Computed properties of Fe3PbSn2 (P6/mmm)

Fe3PbSn2 was modelled from Fe3InSn2 (P6/mmm; itself a constructed crystal) by replacing In by Pb.

Method
Structure relaxed by PBEsol in our DFT code. Relaxed separately: the hybrid HSE06 (our DFT code), the machine-learned potential MACE-MPA-0 and r2SCAN (VASP).

Computing times, on virtual CPUs of a shared AMD EPYC server
Method | k-points | One run
PBEsol (our DFT code) | 9×9×9 | 56 s on 1 CPU
r2SCAN (VASP) | 9×9×9 | not given
HSE06 (our DFT code) | 7×7×7 | 52 s on 8 CPUs
HSE12s (our DFT code) | 7×7×7 | 43 s on 12 CPUs
MACE-MPA-0 | n/a | under 1 s on 1 CPU
PBEsol+DMFT (w2dynamics) | 10×10×10 | not given
One run is the wall time to compute the 6-atom cell from scratch, at fixed geometry with those k-points, plus any analysis of its bands, orbitals and charges, which differs between methods. DMFT's k-points and times are for primitive cells, which can have fewer atoms, and one run covers its bands and all the iterations of its loop.

HSE06 tends to make a metal's bands too wide and its moments too large, so a GGA is often nearer to measurement. The density of states is a broadened average over interpolated bands, and can be 20% or more from the value at the Fermi level itself. Bulk Fe3PbSn2 was computed with parallel spins. At its relaxed geometry under PBEsol, the lower of two antiparallel starts ends about 15 meV per magnetic atom lower, so the moment, gap and stability given are not the ground state's.

Structure
Hexagonal, P6/mmm (No. 191), with a = 5.297 Å, c = 4.360 Å
Fe 3f (0, 1/2, 0)
Pb 1a (0, 0, 0)
Sn 2d (1/3, 2/3, 1/2)

Properties
Formation energy (eV/atom): PBEsol gives 0.070, MACE-MPA-0 gives 0.118
Spin moment per atom (μB): PBEsol gives 0.93, HSE06 gives 1.40, r2SCAN gives 1.23
Volume per atom (Å³): PBEsol gives 17.65, MACE-MPA-0 gives 18.47
Bulk modulus (GPa): PBEsol gives 108, MACE-MPA-0 gives 102
Density of states at E_F (states/eV per atom): PBEsol gives 0.81, HSE06 gives 0.30, r2SCAN gives 0.51
Shear modulus (GPa): PBEsol gives 58, MACE-MPA-0 gives 50
Debye temperature from elasticity (K): PBEsol gives 312, MACE-MPA-0 gives 295
Highest phonon at Γ (cm⁻¹): PBEsol gives 257, MACE-MPA-0 gives 205

It has no band gap in PBEsol, and the states at the Fermi level are mainly Fe d. It has none in HSE06 or HSE12s either. Dynamical mean-field theory (PBEsol+DMFT in w2dynamics; U = 6.6 eV and J = 0.82 eV on Fe d) describes the paramagnet at 600 K. Such results depend on U and J. The paramagnet is a metal whose quasiparticles are damped, so its mass enhancement is rough. It has a mass enhancement of 3.5 and unscreened d moments of up to 1.4 μB.

Stability
At 0 K, PBEsol finds no imaginary vibration at the zone centre. In PBEsol it is unstable against its elements.